Relaxed structures: amorphous Pb26Al17Bi12Te45 oxide

A learned potential made each cell by melting and quenching, and DFT then relaxed it at 0 K.

A cell of the glass, with its volume free (Al7Bi5O62Pb10Te17), relaxed in r2SCAN+rVV10:
101
Lattice="11.9863 0 0 0 11.9863 0 0 0 11.9863" pbc="T T T"
Te 10.459 6.582 0.014
Al 7.497 6.422 0.586
O 6.337 5.067 0.787
O 6.061 10.184 0.903
Pb 0.003 0.482 1.124
O 5.239 2.328 1.11
Te 4.241 0.747 1.212
Te 1.675 4.666 1.183
O 2.468 6.377 1.254
O 9.124 6.741 1.548
O 9.727 11.806 1.453
Te 5.257 8.605 1.703
O 2.58 1.316 1.814
O 6.903 7.721 1.76
Pb 8.958 9.428 1.913
O 0.86 10.698 2.008
Te 8.345 0.69 2.527
O 1.932 8.527 2.546
O 2.816 4.065 2.558
Bi 5.431 4.397 2.573
O 0.046 2.441 2.773
O 0.602 5.728 2.86
O 4.814 6.458 2.877
O 4.932 0.169 2.951
O 11.015 8.792 2.962
Te 2.113 6.774 3.407
O 5.256 9.08 3.501
O 7.336 5.134 3.646
Pb 10.171 6.559 3.58
Te 0.617 9.569 3.552
O 8.075 11.163 3.598
O 9.648 1.243 3.793
O 6.967 1.72 3.944
Pb 2.007 2.351 3.874
Al 10.79 2.545 3.993
O 9.723 3.954 4.158
O 8.429 8.084 4.275
Bi 5.835 7.171 4.582
Te 5.232 1.104 4.651
O 0.92 7.752 4.671
Te 8.014 4.043 5.042
O 3.611 11.939 5.31
O 5.222 4.893 5.403
O 11.701 2.236 5.476
Bi 8.417 0.019 5.864
O 6.168 0.051 5.89
O 2.359 4.893 5.924
O 3.992 7.239 5.873
Pb 0.084 5.791 6.14
Te 8.531 8.154 6.139
O 8.443 5.459 6.197
O 10.293 7.583 6.336
O 9.025 9.976 6.315
Te 3.955 5.52 6.662
Te 2.891 10.867 6.724
O 9.402 2.643 6.921
Pb 11.591 9.389 7.12
O 10.593 0.193 7.217
Te 11.146 1.978 7.293
O 4.414 10.194 7.596
O 2.515 0.358 7.845
O 11.075 4.772 7.98
O 0.573 7.159 7.975
O 7.666 11.869 8.163
O 6.256 8.147 8.305
Pb 8.918 4.354 8.368
O 1.615 9.988 8.579
Al 4.721 8.858 8.745
Te 5.992 0.488 8.781
O 3.554 7.551 8.9
O 6.603 2.303 9.085
O 10.501 9.487 9.069
Al 11.842 5.743 9.224
Al 1.873 7.343 9.184
Te 1.187 11.601 9.5
O 10.069 2.286 9.601
O 1.63 5.56 9.594
Bi 7.871 7.823 9.583
Pb 9.358 11.328 9.821
Bi 2.59 3.5 9.851
O 4.977 4.523 9.905
O 10.93 7.017 10.078
Al 11.479 8.847 10.446
O 4.835 9.513 10.375
O 4.319 2.008 10.503
O 7.798 9.731 10.539
O 0.797 2.336 10.64
O 11.28 4.634 10.634
O 1.191 8.184 10.581
O 6.334 11.981 10.581
O 2.564 11.687 10.729
Te 5.825 3.078 10.798
O 0.162 10.545 10.934
Te 11.026 2.861 11.08
Pb 4.428 6.479 11.087
Al 6.202 10.267 11.116
O 6.61 7.217 11.165
O 8.807 5.935 11.293
O 3.001 4.178 11.799
O 10.432 8.519 11.923
Pb 2.302 9.661 11.924

A cell of the glass, with its volume free (Al6Bi4O61Pb10Te18), relaxed in r2SCAN+rVV10:
99
Lattice="11.7794 0 0 0 11.7794 0 0 0 11.7794" pbc="T T T"
O 8.44 7.944 0.131
Pb 0.637 8.741 0.099
Bi 6.698 9.264 0.147
O 9.121 2.701 0.177
O 6.529 4.378 0.156
O 5.995 7.107 0.229
O 8.902 10.742 0.187
O 3.277 0.526 0.352
Te 4.971 1.289 0.376
Pb 2.29 3.794 0.365
Te 7.579 6.044 0.453
Pb 10.903 5.783 1.087
O 1.115 6.887 1.231
O 4.206 2.844 1.27
O 10.717 0.54 1.581
O 11.558 3.056 1.614
Al 9.511 11.05 1.829
O 10.447 9.54 2.17
Pb 8.046 2.427 2.278
Pb 5.037 4.644 2.298
O 2.621 4.961 2.362
O 8.126 0.002 2.642
O 6.534 9.583 2.752
O 1.343 9.672 2.838
Te 11.457 1.648 2.948
Te 2.242 6.751 2.894
Te 3.222 10.635 3.071
O 7.611 7.124 3.207
O 5.068 0.348 3.275
Al 6.619 11.283 3.385
O 9.848 2.275 3.646
O 7.709 4.438 3.77
Te 11.441 9.555 3.788
O 0.704 6.504 3.913
O 2.333 0.19 4.005
O 4.656 3.272 4.055
Te 8.73 5.952 4.186
O 10.964 11.31 4.153
O 3.876 9.532 4.386
Te 6.971 8.741 4.462
Al 4.931 1.628 4.557
O 8.816 9.106 4.651
O 3.156 6.212 4.835
O 6.745 1.657 4.863
O 6.794 10.688 5.04
Te 4.829 5.059 5.383
O 0.888 1.769 5.665
Al 2.224 0.5 5.789
O 3.89 1.176 5.916
Te 7.699 2.927 5.949
Bi 1.425 5.095 5.893
O 8.045 6.362 5.873
Pb 8.859 11.431 5.865
O 1.653 10.527 6.219
O 3.459 4.136 6.304
O 6.116 3.8 6.522
Pb 3.729 8.37 6.542
O 10.683 3.48 6.71
O 11.051 6.029 6.719
O 5.029 6.272 6.869
Pb 10.009 8.377 6.974
O 5.964 8.672 7.154
O 7.71 1.696 7.413
Te 0.145 2.112 7.389
O 8.259 9.962 7.512
O 2.136 6.399 7.556
O 1.937 0.705 7.752
O 8.441 4.405 7.849
O 11.133 11.069 7.846
Pb 3.797 2.526 7.856
O 1.375 3.47 7.859
O 0.443 8.511 8.041
Te 1.148 10.636 8.048
Te 10.28 4.943 8.094
Bi 6.91 6.102 8.066
Te 6.496 10.09 8.247
O 9.509 6.908 8.613
O 4.09 9.796 8.826
Te 0.873 6.888 8.89
O 5.867 4.595 9.162
Bi 7.953 2.37 9.486
O 10.072 2.559 9.5
O 8.271 0.123 9.626
O 6.837 8.924 9.73
O 9.706 9.268 9.776
Pb 4.319 7.105 10.128
O 2.033 7.69 10.141
Al 9.36 7.542 10.345
Te 9.793 11.044 10.297
O 8.315 5.931 10.501
Te 3.604 10.538 10.508
O 5.019 2.368 10.575
Al 5.277 4.135 10.709
O 5.274 11.426 10.702
O 11.357 4.413 11.132
O 3.849 5.069 11.141
O 10.968 7.232 11.091
Te 10.9 2.604 11.358
O 4.167 9.075 11.582

A cell of the glass, with its volume free (Al7Bi5O62Pb10Te17), relaxed in r2SCAN+rVV10:
101
Lattice="11.9721 0 0 0 11.9721 0 0 0 11.9721" pbc="T T T"
O 2.03 7.835 0.282
O 6.649 7.384 0.356
O 8.782 11.23 0.581
Al 5.196 11.634 0.684
Al 0.995 9.232 0.761
O 5.935 10.031 0.764
O 11.413 5.886 0.947
Al 7.931 6.219 0.921
O 6.537 0.834 1.017
O 0.797 3.172 1.004
Te 5.16 8.281 1.017
O 8.747 4.532 1.193
O 11.4 8.574 1.197
Te 2.19 6.211 1.277
Te 8.439 0.938 1.371
O 9.093 7.393 1.649
Pb 4.967 2.614 1.864
O 4.117 0.185 1.975
O 1.81 10.068 2.103
O 3.744 6.68 2.288
Te 10.936 7.125 2.308
Te 1.657 11.92 2.49
O 7.455 2.666 2.634
O 7.081 5.705 2.566
Pb 8.265 9.433 2.718
O 1.21 7.113 2.779
O 5.69 8.414 2.821
O 8.691 0.264 3.104
Te 8.291 4.306 3.05
O 11.881 11.707 3.246
O 10.395 8.989 3.714
Pb 3.066 8.364 3.816
Te 0.819 3.914 3.88
O 5.423 1.553 4.005
O 11.222 2.939 4.11
O 2.439 11.684 4.173
Bi 4.69 11.505 4.299
O 2.108 2.654 4.382
Bi 6.242 6.932 4.54
Pb 10.502 0.771 4.639
O 7.749 8.323 4.698
Te 11.918 9.346 4.702
O 6.864 3.938 4.76
Te 6.93 2.035 5.069
O 0.778 4.915 5.52
O 2.742 7.169 5.713
O 11.873 7.738 5.722
O 5.072 8.47 5.671
O 11.153 10.516 5.946
O 6.378 11.667 5.907
Al 1.162 6.547 6.106
O 3.894 0.436 6.168
Bi 3.241 2.464 6.477
O 5.835 2.174 6.576
Pb 6.949 9.545 6.646
O 7.125 6.224 6.789
Al 4.099 7.628 6.92
Pb 1.782 11.36 6.875
Te 9.527 4.728 7.176
O 1.497 1.567 7.308
O 4.393 5.915 7.348
Al 5.433 0.531 7.412
Te 6.005 4.878 7.502
O 9.139 11.12 7.73
O 10.692 3.378 7.769
O 8.068 3.684 7.757
O 1.095 6.33 7.857
O 3.001 8.759 7.858
O 5.02 10.812 8.03
Te 8.744 1.043 8.225
Te 10.375 9.698 8.157
O 5.353 8.205 8.373
O 6.956 0.636 8.493
O 4.244 1.581 8.469
Pb 0.763 3.496 8.568
O 9.608 5.917 8.625
O 11.757 10.843 8.725
Te 4.207 9.574 9.145
O 2.46 10.908 9.188
O 6.436 5.311 9.32
Te 1.917 6.97 9.419
Pb 7.633 7.254 9.378
O 0.727 8.43 9.622
O 9.637 9.401 9.854
Al 0.97 10.196 9.887
O 9.111 0.841 10.024
Bi 3.121 1.006 10.205
O 0.523 2.073 10.326
O 0.979 5.7 10.42
Pb 7.887 10.79 10.586
Pb 8.102 3.825 10.742
O 10.72 4.114 10.828
Te 4.531 4.341 10.82
Bi 10.803 6.281 10.883
O 4.648 11.804 11.025
O 8.492 6.021 11.174
O 3.779 2.786 11.611
O 0.928 10.478 11.555
O 3.76 5.794 11.712
Te 11.483 2.609 11.814
O 6.056 4.184 11.907

A cell of the glass, with its volume free (Al6Bi4O59Pb10Te17), relaxed in r2SCAN+rVV10:
96
Lattice="11.689 0 0 0 11.689 0 0 0 11.689" pbc="T T T"
Te 11.346 9.598 0.084
O 7.804 3.372 0.31
Te 4.536 3.589 0.271
Pb 1.39 1.07 0.391
O 5.369 1.933 0.548
O 9.478 10.213 0.629
O 0.139 6.088 0.669
O 2.011 8.296 0.703
Al 1.797 6.549 0.901
Pb 9.07 1.381 1.001
O 3.201 11.178 1.126
O 2.955 3.078 1.162
O 4.505 8.857 1.542
O 0.615 10.431 1.476
O 10.423 8.207 1.984
Te 2.79 9.549 1.957
O 9.479 4.651 2.24
Te 8.666 8.788 2.269
O 2.272 6.067 2.512
Pb 4.801 6.691 2.51
O 7.308 0.786 2.562
O 7.086 6.085 2.556
O 10.746 0.836 2.733
Pb 4.926 1.193 2.92
Te 7.792 4.266 2.868
Pb 11.005 6.187 2.963
Pb 2.204 3.98 3.204
O 8.983 10.182 3.505
O 4.595 3.808 3.552
Te 11.522 11.158 3.732
O 1.505 0.408 3.798
O 6.126 8.174 3.758
O 8.837 2.61 4.019
O 8.737 7.682 3.958
O 4.436 10.721 3.964
Te 7.931 0.981 4.37
Al 7.133 6.762 4.389
O 7.883 5.057 4.64
Al 5.508 9.535 4.645
O 6.277 1.673 4.914
Pb 11.187 2.446 4.929
O 5.4 6.062 5.04
O 0.671 7.217 5.051
Te 2.591 8.007 5.287
O 10.841 0.228 5.36
Te 4.798 4.286 5.373
O 6.919 10.258 5.478
Pb 2.915 11.639 5.465
O 3.005 4.671 5.556
Bi 8.802 9.206 5.574
O 1.837 9.691 5.576
O 10.146 5.912 5.844
O 4.489 8.829 5.971
O 7.451 7.476 6.13
O 9.836 3.245 6.712
Te 8.835 4.835 6.761
Te 0.205 6.554 6.798
O 2.303 7.319 7.013
O 0.73 2.101 7.086
Bi 5.752 7.659 7.446
O 11.143 8.113 7.399
Te 6.079 11.386 7.437
O 7.806 0.385 7.727
O 6.345 9.647 8.156
O 2.358 11.234 8.304
O 9.507 5.502 8.433
Pb 11.564 10.696 8.411
Te 11.437 2.809 8.501
O 10.304 1.312 8.818
Bi 3.043 1.644 8.81
Te 2.945 9.391 8.822
Te 9.034 7.714 8.919
O 5.306 0.442 9.029
Al 8.544 1.267 9.099
O 8.123 2.979 9.228
O 7.208 7.313 9.323
O 3.585 7.169 9.416
Te 2.605 5.581 9.576
O 1.29 9.098 9.559
O 9.254 9.536 9.618
O 1.117 2.227 9.736
O 0.734 6 9.65
O 4.068 3.496 10.138
O 4.044 9.666 10.368
Te 8.306 4.359 10.512
O 9.813 7.079 10.527
O 8.217 0.383 10.568
O 3.154 0.798 10.678
O 11.532 11.176 10.74
O 10.185 4.284 10.814
Al 11.068 5.845 10.816
Al 8.345 10.359 10.879
Pb 5.542 7.99 11.176
Bi 5.022 11.513 11.227
O 6.83 9.724 11.381
O 2.819 5.63 11.45

A cell of the glass, with its volume free (Al7Bi5O62Pb10Te17), relaxed in r2SCAN+rVV10:
101
Lattice="11.9233 0 0 0 11.9233 0 0 0 11.9233" pbc="T T T"
O 6.135 9.319 0.291
O 1.629 4.887 0.39
O 8.891 10.941 0.442
Al 4.691 10.489 0.481
Te 6.876 4.215 0.554
O 11.652 0.045 0.673
Te 0.736 6.455 0.936
Al 9.975 0.499 0.975
O 3.691 1.965 1.13
O 3.231 10.556 1.569
O 5.933 11.386 1.59
Bi 3.261 4.414 1.739
O 10.033 1.994 2.011
Te 11.156 9.908 1.975
O 5.455 6.167 2.102
O 7.31 3.893 2.322
O 2.661 6.512 2.277
Te 4.467 7.671 2.541
Bi 7.622 10.191 2.648
O 10.044 11.349 2.583
Te 5.684 0.94 2.821
O 1.458 3.757 2.863
O 10.165 8.708 3.075
O 0.719 10.09 3.092
Te 2.583 11.158 3.223
Pb 7.871 6.282 3.291
O 6.081 8.691 3.323
O 7.294 0.321 3.589
O 4.561 11.679 3.775
Te 10.163 1.837 3.878
O 9.872 3.687 4.137
O 0.058 1.759 4.252
O 2.976 9.685 4.282
O 4.21 7.282 4.409
O 5.194 2.37 4.739
Te 1.506 3.409 4.716
Pb 1.971 6.892 4.683
O 9.649 6.239 4.797
O 2.853 4.829 4.887
O 6.836 5.314 4.943
Bi 7.407 3.292 5.038
O 7.746 9.839 4.951
Pb 10.789 8.04 5.207
O 0.175 4.596 5.324
Pb 5.141 9.538 5.27
Al 10.315 4.797 5.632
O 3.087 0.838 5.747
Bi 4.798 5.391 6.274
Te 8.453 10.707 6.448
Te 4.568 1.834 6.464
O 9.117 3.738 6.571
Te 1.402 0.105 6.724
O 5.729 0.418 6.747
O 6.414 3.526 6.94
O 9.598 9.294 6.861
O 2.799 6.782 6.977
O 5.43 7.333 7.092
O 10.665 5.854 7.171
O 0.793 1.796 7.392
O 11.739 11.242 7.633
O 7.196 10.146 7.719
Te 3.633 8.105 8.023
Pb 7.404 7.73 8.214
O 2.439 0.147 8.336
Bi 7.966 4.186 8.323
Pb 10.373 1.175 8.398
O 4.409 4.534 8.378
Pb 11.474 9.413 8.834
Pb 5.257 11.138 8.863
Te 11.192 5.72 8.962
O 2.003 8.541 9.025
Al 1.574 1.581 9.135
O 7.963 2.312 9.164
O 2.34 3.1 9.413
O 10.39 4.051 9.359
O 9.75 6.804 9.532
O 4.129 7.023 9.502
O 5.89 8.955 9.564
Te 3.085 4.856 9.659
O 9.805 10.942 9.663
O 0.022 1.188 9.954
O 7.257 11.874 10.287
O 7.064 6.906 10.571
Al 7.839 1.607 10.735
Al 2.116 9.024 10.747
O 0.894 10.283 10.702
Te 8.327 10.369 10.664
O 2.211 0.939 10.907
Te 5.405 7.853 11.074
Al 0.667 0.018 11.161
Te 3.954 1.671 11.25
O 4.075 4.434 11.206
O 3.773 9.378 11.212
O 4.698 11.871 11.275
O 9.389 1.469 11.495
Pb 10.825 3.357 11.71
O 11.258 5.915 11.655
Pb 9.096 6.898 11.696
O 1.524 7.652 11.681
O 6.716 2.41 11.847
O 8.649 4.59 11.847

A cell of the glass, with its volume free (Al6Bi4O61Pb10Te18), relaxed in r2SCAN+rVV10:
99
Lattice="11.869 0 0 0 11.869 0 0 0 11.869" pbc="T T T"
O 5.626 1.294 0.142
O 0.55 8.051 0.108
Bi 7.949 1.22 0.178
O 2.478 10.071 0.462
O 0.523 1.249 0.624
Te 10.643 6.309 0.731
Bi 9.214 9.81 0.832
O 3.126 2.254 0.861
Al 1.423 2.707 1.128
O 9.503 4.883 1.18
O 0.014 10.485 1.174
O 9.633 0.235 1.315
O 3.061 7.52 1.456
Te 1.314 9.027 1.51
Al 11.361 0.233 1.633
O 9.72 7.641 1.709
O 7.477 3.099 1.801
O 0.142 6.005 1.951
O 7.543 9.599 2.074
Te 3.012 5.782 2.209
O 6.985 0.641 2.32
Pb 6.481 7.136 2.491
Al 8.72 4.127 2.573
O 0.968 3.191 2.73
Te 5.947 2.253 2.753
O 4.756 5.678 2.867
O 5.071 10.406 2.856
Al 6.752 10.856 2.957
O 11.425 0.813 3.29
O 7.854 5.459 3.397
O 10.072 10.115 3.45
O 9.934 3.295 3.509
Al 11.523 2.547 3.651
O 2.232 6.243 3.847
O 4.795 0.886 4.106
Pb 0.124 5.596 4.135
Te 9.52 8.386 4.052
Te 3.859 10.971 4.218
Bi 9.491 0.208 4.33
O 11.229 7.738 4.276
O 6.747 2.731 4.376
O 3.799 8.831 4.436
O 7.423 10.917 4.567
O 6.061 7.173 4.923
O 11.718 2.68 5.424
Bi 7.151 5.254 5.442
Te 4.131 7.326 5.492
O 9.428 9.033 5.889
O 4.69 10.912 5.935
O 1.757 11.148 6.011
O 10.799 11.655 6.005
Pb 6.013 1.226 6.09
O 8.723 6.461 6.144
Te 0.17 10.166 6.105
Pb 6.996 9.679 6.349
O 9.194 1.96 6.621
Te 10.338 3.479 6.594
O 1.871 8.214 6.609
O 5.086 5.089 6.658
Pb 1.618 1.942 7.04
O 2.377 4.184 6.997
O 4.279 2.298 7.111
Al 9.471 7.683 7.082
O 4.655 8.293 7.059
O 8.117 11.487 7.418
Te 1.11 6.777 7.597
O 11.134 7.356 7.595
Pb 3.144 10.002 7.745
Te 4.044 4.055 7.83
O 11.478 2.923 7.971
O 0.103 10.229 7.992
Te 9.603 0.419 8.171
O 9.086 4.204 8.359
O 8.824 8.5 8.471
Te 7.579 3.3 8.933
O 3.677 6.349 8.854
Te 5.219 7.385 9.159
O 1.357 7.714 9.203
O 8.585 1.552 9.39
O 0.713 5.096 9.449
O 6.583 5.102 9.425
Pb 11.142 8.819 9.637
O 1.495 2.202 9.665
Te 7.853 9.768 9.75
O 9.488 10.82 9.665
O 4.404 8.973 9.777
Te 0.14 3.444 10.136
O 3.526 0.196 10.844
O 7.645 3.398 10.831
Pb 1.304 11.692 10.833
Pb 2.246 6.316 10.851
O 5.355 6.778 11.035
O 8.332 8.493 11.03
Te 4.141 2.041 11.165
Te 6.47 5.134 11.361
O 7.52 10.963 11.398
O 4.944 4.134 11.683
O 1.044 3.934 11.78
Pb 4.712 10.23 11.86
